Relaxed surfaces of Fe15Pd (Pm-3m)

Miller indices refer to the conventional cell with roughly a = 5.7 Å. A slab's termination, or an adsorbate's site, needn't be the most stable one. Unless it was free, the lattice is the bulk crystal's, which may come from another functional.

A (100) slab (30 Fe and 2 Pd atoms, net moment 84.9 μB), relaxed in r2SCAN with the first 16 atoms held:
32
Lattice="5.763 0 0 0 5.763 0 0 0 24.3395" pbc="T T F"
Fe 0 0 10.022
Fe 2.882 0 10.022
Fe 0 2.882 10.022
Fe 2.882 2.882 10.022
Fe 1.415 1.415 11.437
Fe 4.348 1.415 11.437
Fe 1.415 4.348 11.437
Fe 4.348 4.348 11.437
Fe 0 0 12.903
Fe 2.882 0 12.903
Fe 0 2.882 12.903
Pd 2.882 2.882 12.903
Fe 1.415 1.415 14.37
Fe 4.348 1.415 14.37
Fe 1.415 4.348 14.37
Fe 4.348 4.348 14.37
Pd 2.882 2.882 7.053
Fe 0 0 7.248
Fe 2.882 0 7.187
Fe 0 2.882 7.187
Fe 1.431 1.431 8.578
Fe 4.332 1.431 8.578
Fe 1.431 4.332 8.578
Fe 4.332 4.332 8.578
Fe 0 0 15.833
Fe 2.882 0 15.807
Fe 0 2.882 15.807
Fe 2.882 2.882 15.805
Fe 1.456 1.456 17.137
Fe 4.307 1.456 17.137
Fe 1.456 4.307 17.137
Fe 4.307 4.307 17.137

A (110) slab (45 Fe and 3 Pd atoms, net moment 125.6 μB), relaxed in r2SCAN with the first 16 atoms held:
48
Lattice="5.763 0 0 0 8.1502 0 0 0 24.5041" pbc="T T F"
Fe 1.415 4.075 11.215
Fe 4.348 4.075 11.215
Fe 1.415 0 11.288
Fe 4.348 0 11.288
Fe 0 2.038 11.251
Fe 2.882 2.038 11.251
Fe 0 6.113 11.251
Fe 2.882 6.113 11.251
Fe 0 0 13.289
Fe 2.882 0 13.289
Fe 1.415 2.001 13.289
Fe 4.348 2.001 13.289
Fe 0 4.075 13.289
Pd 2.882 4.075 13.289
Fe 1.415 6.149 13.289
Fe 4.348 6.149 13.289
Fe 1.361 0 7.136
Fe 4.402 0 7.136
Fe 2.882 2.037 7.208
Fe 0 2.069 7.236
Fe 1.48 4.075 7.203
Fe 4.283 4.075 7.203
Fe 0 6.082 7.236
Fe 2.882 6.113 7.208
Fe 0 0 9.209
Pd 2.882 0 9.189
Fe 1.416 2.075 9.216
Fe 4.347 2.075 9.216
Fe 0 4.075 9.2
Fe 2.882 4.075 9.217
Fe 1.416 6.075 9.216
Fe 4.347 6.075 9.216
Fe 1.434 0 15.308
Fe 4.329 0 15.308
Fe 0 2.022 15.323
Fe 2.882 2.046 15.349
Fe 0 6.128 15.323
Fe 2.882 6.104 15.349
Fe 1.407 4.075 15.361
Fe 4.356 4.075 15.361
Fe 0 0 17.277
Fe 2.882 4.075 17.284
Pd 2.882 0 17.414
Fe 1.402 2.071 17.356
Fe 4.361 2.071 17.356
Fe 0 4.075 17.354
Fe 1.402 6.079 17.356
Fe 4.361 6.079 17.356

A (210) slab (60 Fe and 4 Pd atoms, net moment 170 μB), relaxed in r2SCAN with the first 28 atoms held:
64
Lattice="5.763 0 0 0 12.8865 0 0 0 24.5431" pbc="T T F"
Fe 0 1.289 10.327
Pd 2.882 1.289 10.327
Fe 0 7.732 10.327
Fe 2.882 7.732 10.327
Fe 1.415 9.676 10.937
Fe 4.348 9.676 10.937
Fe 1.415 3.256 10.983
Fe 4.348 3.256 10.983
Fe 0 5.155 11.616
Fe 2.882 5.155 11.616
Fe 0 11.598 11.616
Fe 2.882 11.598 11.616
Fe 1.415 7.053 12.249
Fe 4.348 7.053 12.249
Fe 1.415 0.633 12.295
Fe 4.348 0.633 12.295
Fe 0 2.577 12.904
Fe 2.882 2.577 12.904
Fe 0 9.021 12.904
Pd 2.882 9.021 12.904
Fe 1.415 4.522 13.514
Fe 4.348 4.522 13.514
Fe 1.415 10.988 13.56
Fe 4.348 10.988 13.56
Fe 0 0 14.193
Fe 2.882 0 14.193
Fe 0 6.443 14.193
Fe 2.882 6.443 14.193
Fe 1.454 10.912 7.244
Fe 4.31 10.912 7.244
Pd 2.882 6.338 7.719
Fe 0 12.823 7.818
Fe 2.882 12.836 7.797
Fe 0 6.235 7.855
Fe 1.385 1.931 8.355
Fe 4.378 1.931 8.355
Fe 1.391 8.344 8.367
Fe 4.372 8.344 8.367
Fe 2.882 3.902 8.96
Fe 0 10.267 9.035
Fe 2.882 10.259 9.047
Fe 0 3.887 9.057
Fe 1.421 5.783 9.721
Fe 4.342 5.783 9.721
Fe 1.416 12.19 9.691
Fe 4.348 12.19 9.691
Fe 1.412 1.908 14.813
Fe 4.351 1.908 14.813
Fe 1.409 8.372 14.869
Fe 4.354 8.372 14.869
Fe 0 3.852 15.479
Fe 0 10.34 15.465
Fe 2.882 10.34 15.464
Pd 2.882 3.884 15.566
Fe 1.4 5.859 16.122
Fe 4.363 5.859 16.122
Fe 1.445 12.26 16.155
Fe 4.318 12.26 16.155
Fe 2.882 1.368 16.631
Fe 0 1.343 16.654
Fe 2.882 7.803 16.725
Fe 0 7.799 16.766
Fe 1.453 9.757 17.265
Fe 4.31 9.757 17.265

A (111) slab (60 Fe and 4 Pd atoms, net moment 167.3 μB), relaxed in r2SCAN with the first 24 atoms held:
64
Lattice="8.1502 0 0 4.0751 7.0582 0 0 0 26.7722" pbc="T T F"
Fe 2.038 1.176 11.314
Fe 6.113 1.176 11.314
Fe 4.075 4.705 11.314
Pd 8.15 4.705 11.314
Fe 4.075 2.353 12.101
Fe 8.15 2.311 12.161
Fe 6.076 5.903 12.161
Fe 10.224 5.903 12.161
Fe 0 0 12.978
Fe 4.075 0 12.978
Fe 2.038 3.529 12.978
Fe 6.113 3.529 12.978
Fe 2.001 1.155 13.795
Fe 6.149 1.155 13.795
Fe 4.075 4.748 13.795
Fe 8.15 4.705 13.854
Pd 4.075 2.353 14.641
Fe 8.15 2.353 14.641
Fe 6.113 5.882 14.641
Fe 10.188 5.882 14.641
Fe 0 0 15.428
Fe 6.149 3.55 15.488
Fe 10.151 3.55 15.488
Fe 8.15 7.016 15.488
Fe 4.075 2.353 7.286
Fe 8.15 2.449 7.297
Fe 6.196 5.834 7.297
Fe 10.104 5.834 7.297
Pd 0 0 7.987
Fe 4.075 0.031 8.098
Fe 2.064 3.514 8.098
Fe 6.086 3.514 8.098
Fe 8.15 4.705 8.644
Fe 2.075 1.198 8.752
Fe 6.075 1.198 8.752
Fe 4.075 4.662 8.752
Fe 8.15 2.361 9.65
Fe 6.119 5.878 9.65
Fe 10.181 5.878 9.65
Fe 4.075 2.353 9.669
Fe 0 0 10.501
Fe 4.075 0.039 10.494
Fe 2.071 3.51 10.494
Fe 6.079 3.51 10.494
Fe 2.038 1.177 16.296
Fe 6.112 1.177 16.296
Fe 4.075 4.705 16.296
Fe 8.15 4.705 16.284
Fe 8.15 2.388 17.098
Fe 6.143 5.864 17.098
Fe 10.157 5.864 17.098
Fe 4.075 2.353 17.175
Fe 6.12 3.533 18.042
Fe 10.18 3.533 18.042
Fe 8.15 7.05 18.042
Pd 0 0 18.087
Fe 2.092 1.208 18.703
Fe 6.058 1.208 18.703
Fe 4.075 4.643 18.703
Fe 8.15 4.705 18.683
Fe 8.15 2.413 19.439
Fe 6.165 5.852 19.439
Fe 10.135 5.852 19.439
Fe 4.075 2.353 19.518

A (310) slab (90 Fe and 6 Pd atoms, net moment 256.4 μB), relaxed in r2SCAN with the first 32 atoms held:
96
Lattice="5.763 0 0 0 18.2243 0 0 0 24.3522" pbc="T T F"
Fe 0 1.822 10.817
Fe 2.882 1.822 10.817
Fe 1.415 6.395 10.785
Fe 4.348 6.395 10.785
Fe 0 10.935 10.817
Pd 2.882 10.935 10.817
Fe 1.415 15.474 10.85
Fe 4.348 15.474 10.85
Fe 1.415 3.612 11.712
Fe 4.348 3.612 11.712
Fe 0 8.201 11.729
Fe 2.882 8.201 11.729
Fe 1.415 12.79 11.745
Fe 4.348 12.79 11.745
Fe 0 17.313 11.729
Fe 2.882 17.313 11.729
Fe 1.415 0.928 12.607
Fe 4.348 0.928 12.607
Fe 0 5.467 12.64
Pd 2.882 5.467 12.64
Fe 0 14.579 12.64
Fe 2.882 14.579 12.64
Fe 1.415 10.007 12.672
Fe 4.348 10.007 12.672
Fe 1.415 16.369 13.535
Fe 4.348 16.369 13.535
Fe 0 2.734 13.551
Fe 2.882 2.734 13.551
Fe 1.415 7.322 13.567
Fe 4.348 7.322 13.567
Fe 0 11.846 13.551
Fe 2.882 11.846 13.551
Pd 2.882 3.576 7.119
Fe 0 3.443 7.24
Fe 0 12.618 7.205
Fe 2.882 12.628 7.25
Fe 1.368 17.334 7.229
Fe 4.395 17.334 7.229
Fe 1.445 8.138 7.27
Fe 4.318 8.138 7.27
Fe 2.882 0.965 8.016
Fe 1.385 5.463 8.036
Fe 4.378 5.463 8.036
Fe 2.882 10.007 8.032
Fe 1.393 14.495 8.003
Fe 4.37 14.495 8.003
Fe 0 0.955 8.085
Fe 0 10.003 8.053
Pd 2.882 16.363 8.941
Fe 1.425 2.731 9.025
Fe 4.338 2.731 9.025
Fe 0 7.272 8.976
Fe 2.882 7.271 8.979
Fe 1.415 11.848 8.954
Fe 4.348 11.848 8.954
Fe 0 16.409 8.966
Fe 1.43 0.027 9.916
Fe 4.333 0.027 9.916
Fe 0 4.559 9.891
Fe 2.882 4.582 9.873
Fe 1.412 9.078 9.887
Fe 4.351 9.078 9.887
Fe 0 13.671 9.897
Fe 2.882 13.67 9.875
Fe 1.408 4.533 14.513
Fe 4.355 4.533 14.513
Fe 0 9.094 14.478
Fe 2.882 9.099 14.468
Fe 1.436 13.67 14.471
Fe 4.327 13.67 14.471
Fe 0 18.22 14.486
Pd 2.882 18.218 14.478
Fe 1.42 1.88 15.393
Fe 4.343 1.88 15.393
Fe 0 6.391 15.377
Fe 2.882 6.389 15.378
Fe 1.409 10.908 15.351
Fe 4.354 10.908 15.351
Fe 0 15.506 15.371
Fe 2.882 15.521 15.39
Fe 2.882 3.675 16.331
Fe 1.448 8.206 16.322
Fe 4.315 8.206 16.322
Fe 0 12.753 16.326
Fe 0 3.677 16.373
Pd 2.882 12.748 16.412
Fe 1.395 17.319 16.389
Fe 4.368 17.319 16.389
Fe 0 1.023 17.115
Fe 2.882 1.029 17.105
Fe 1.45 5.578 17.091
Fe 4.313 5.578 17.091
Fe 0 10.085 17.092
Fe 2.882 10.115 17.073
Fe 1.392 14.696 17.092
Fe 4.371 14.696 17.092

A (211) slab (75 Fe and 5 Pd atoms, net moment 211.9 μB), relaxed in r2SCAN with the first 32 atoms held:
80
Lattice="8.1502 0 0 0 9.9819 0 0 0 24.9304" pbc="T T F"
Fe 0 2.51 10.648
Fe 0 0 10.69
Fe 4.075 0 10.69
Fe 4.075 2.451 10.69
Fe 0 4.991 10.69
Pd 4.075 4.991 10.69
Fe 0 7.472 10.732
Fe 4.075 7.531 10.69
Fe 2.074 0.817 11.845
Fe 6.076 0.817 11.845
Fe 2.038 3.327 11.867
Fe 6.113 3.327 11.867
Fe 2.001 5.838 11.888
Fe 6.149 5.838 11.888
Fe 2.038 8.318 11.867
Fe 6.113 8.318 11.867
Pd 0 1.664 13.043
Fe 4.075 1.664 13.043
Fe 0 4.204 13.043
Fe 0 6.655 13.043
Fe 4.075 6.655 13.043
Fe 0 9.105 13.043
Fe 4.075 9.165 13.001
Fe 4.075 4.144 13.085
Fe 2.038 0 14.219
Fe 6.113 0 14.219
Fe 2.074 2.51 14.24
Fe 6.076 2.51 14.24
Fe 2.038 4.991 14.219
Fe 6.113 4.991 14.219
Fe 2.001 7.472 14.198
Fe 6.149 7.472 14.198
Fe 2.044 2.282 7.222
Fe 6.106 2.282 7.222
Fe 2.011 4.771 7.23
Fe 6.139 4.771 7.23
Fe 2.129 7.226 7.222
Fe 6.021 7.226 7.222
Fe 2.117 9.796 7.293
Fe 6.033 9.796 7.293
Fe 4.075 5.831 8.228
Pd 0 8.324 8.208
Fe 0 0.898 8.288
Fe 4.075 0.879 8.328
Fe 0 3.334 8.28
Fe 4.075 3.333 8.281
Fe 0 5.785 8.298
Fe 4.075 8.342 8.336
Fe 2.036 1.645 9.519
Fe 6.115 1.645 9.519
Fe 2.001 4.116 9.498
Fe 6.149 4.116 9.498
Fe 2.037 6.627 9.507
Fe 6.113 6.627 9.507
Fe 2.064 9.137 9.547
Fe 6.086 9.137 9.547
Fe 4.075 0.889 15.387
Fe 0 3.329 15.406
Fe 4.075 3.339 15.415
Fe 4.075 5.793 15.392
Fe 0 5.851 15.369
Fe 0 8.322 15.403
Pd 4.075 8.331 15.389
Fe 0 0.829 15.45
Fe 2.042 1.631 16.614
Fe 6.109 1.631 16.614
Fe 2.045 4.118 16.62
Fe 6.105 4.118 16.62
Fe 2.051 6.637 16.615
Fe 6.099 6.637 16.615
Fe 1.982 9.125 16.652
Fe 6.168 9.125 16.652
Fe 4.075 0.132 17.651
Fe 0 0.179 17.729
Fe 0 2.63 17.66
Fe 4.075 2.636 17.692
Fe 4.075 5.135 17.655
Fe 0 7.709 17.717
Pd 0 5.175 17.754
Fe 4.075 7.604 17.767

A (221) slab (90 Fe and 6 Pd atoms, net moment 253.8 μB), relaxed in r2SCAN with the first 39 atoms held:
96
Lattice="8.1502 0 0 4.0751 12.2252 0 0 0 25.3516" pbc="T T F"
Fe 2.038 0.679 10.528
Fe 6.113 0.679 10.528
Fe 4.075 6.792 10.528
Pd 8.15 6.792 10.528
Fe 4.075 2.074 10.982
Fe 6.076 8.174 11.016
Fe 10.224 8.174 11.016
Fe 8.15 2.05 11.051
Fe 2.038 3.396 11.488
Fe 6.113 3.396 11.488
Fe 4.075 9.509 11.488
Fe 8.15 9.509 11.488
Fe 4.075 4.742 11.925
Fe 8.15 4.718 11.994
Fe 6.076 10.843 11.96
Fe 10.224 10.843 11.96
Fe 0 0 12.449
Pd 4.075 0 12.449
Fe 2.038 6.113 12.449
Fe 6.113 6.113 12.449
Fe 2.001 1.383 12.937
Fe 6.149 1.383 12.937
Fe 4.075 7.507 12.903
Fe 8.15 7.483 12.972
Fe 4.075 2.717 13.409
Fe 8.15 2.717 13.409
Fe 6.113 8.829 13.409
Fe 10.188 8.829 13.409
Fe 4.075 10.176 13.846
Fe 2.001 4.051 13.881
Fe 6.149 4.051 13.881
Fe 8.15 10.151 13.915
Pd 4.075 5.433 14.37
Fe 8.15 5.433 14.37
Fe 6.113 11.546 14.37
Fe 10.188 11.546 14.37
Fe 8.15 0.716 14.824
Fe 6.149 6.816 14.858
Fe 10.151 6.816 14.858
Fe 4.075 3.312 7.338
Fe 8.15 3.531 7.303
Fe 6.089 9.46 7.362
Fe 10.211 9.46 7.362
Fe 8.15 10.897 7.637
Fe 2.088 4.847 7.697
Fe 6.062 4.847 7.697
Fe 4.075 10.923 7.727
Fe 8.15 6.088 8.036
Fe 4.075 6.159 8.127
Fe 6.165 12.197 8.127
Fe 10.135 12.197 8.127
Pd 8.15 1.335 8.581
Fe 4.075 1.297 8.697
Fe 6.097 7.415 8.685
Fe 10.203 7.415 8.685
Fe 8.15 8.839 8.942
Fe 2.073 2.718 8.985
Fe 6.077 2.718 8.985
Fe 4.075 8.793 9.003
Fe 4.075 4.072 9.551
Fe 8.15 4.085 9.556
Fe 6.11 10.175 9.578
Fe 10.19 10.175 9.578
Fe 8.15 11.508 10.017
Fe 2.076 5.401 10.059
Fe 6.074 5.401 10.059
Fe 4.075 11.509 10.083
Fe 4.075 0.699 14.902
Fe 2.03 2.063 15.314
Fe 6.12 2.063 15.314
Fe 8.15 8.147 15.325
Fe 4.075 8.152 15.337
Fe 4.075 3.365 15.823
Fe 8.15 3.418 15.794
Fe 6.148 9.49 15.781
Fe 10.153 9.49 15.781
Fe 2.047 4.788 16.36
Fe 6.103 4.788 16.36
Pd 4.075 10.893 16.446
Fe 8.15 10.89 16.392
Fe 2.086 0.092 16.705
Fe 6.064 0.092 16.705
Fe 8.15 6.146 16.77
Fe 4.075 6.16 16.792
Fe 8.15 1.383 17.153
Fe 6.127 7.483 17.223
Fe 10.173 7.483 17.223
Fe 4.075 1.393 17.294
Fe 2.027 2.682 17.681
Fe 6.124 2.682 17.681
Fe 4.075 8.673 17.743
Fe 8.15 8.741 17.696
Fe 4.075 4.036 18.044
Fe 6.165 10.16 18.005
Fe 10.135 10.16 18.005
Pd 8.15 4.112 18.24

A (100) slab (60 Fe and 4 Pd atoms, net moment 170.6 μB), relaxed in r2SCAN:
64
Lattice="5.763 0 0 0 11.5261 0 0 0 25.8061" pbc="T T F"
Pd 2.882 8.688 7.115
Fe 0 8.816 7.19
Fe 2.882 11.418 7.257
Fe 0 11.46 7.261
Fe 1.394 7.152 8.546
Fe 4.369 7.152 8.546
Fe 1.456 1.484 8.551
Fe 4.307 1.484 8.551
Fe 1.449 4.28 8.629
Fe 4.314 4.28 8.629
Fe 1.41 10.105 8.645
Fe 4.354 10.105 8.645
Fe 0 0.047 10.027
Fe 2.882 0.024 10.036
Fe 0 2.893 10.011
Fe 2.882 2.891 10.005
Fe 0 5.745 9.975
Fe 2.882 5.763 9.989
Fe 0 8.62 10.021
Fe 2.882 8.6 10.004
Fe 1.412 1.429 11.438
Fe 4.352 1.429 11.438
Fe 1.413 4.355 11.435
Fe 4.35 4.355 11.435
Fe 1.416 7.161 11.427
Fe 4.347 7.161 11.427
Fe 1.414 10.112 11.428
Fe 4.349 10.112 11.428
Fe 0 0.002 12.904
Fe 2.882 0.003 12.899
Fe 0 2.882 12.913
Pd 2.882 2.884 12.91
Fe 0 5.765 12.902
Fe 2.882 5.766 12.907
Fe 0 8.645 12.893
Pd 2.882 8.647 12.896
Fe 1.416 1.398 14.38
Fe 4.347 1.398 14.38
Fe 1.414 4.348 14.378
Fe 4.349 4.348 14.378
Fe 1.412 7.192 14.368
Fe 4.352 7.192 14.368
Fe 1.413 10.118 14.371
Fe 4.35 10.118 14.371
Fe 2.882 0 15.817
Fe 2.882 2.837 15.802
Fe 0 2.857 15.785
Fe 0 5.81 15.779
Fe 2.882 5.787 15.77
Fe 0 8.656 15.795
Fe 2.882 8.654 15.801
Fe 0 11.508 15.831
Fe 1.41 4.342 17.161
Fe 4.354 4.342 17.161
Fe 1.449 10.043 17.177
Fe 4.314 10.043 17.177
Fe 1.394 1.389 17.26
Fe 4.369 1.389 17.26
Fe 1.456 7.247 17.255
Fe 4.307 7.247 17.255
Fe 0 5.697 18.545
Fe 2.882 5.655 18.549
Fe 0 3.053 18.616
Pd 2.882 2.925 18.691
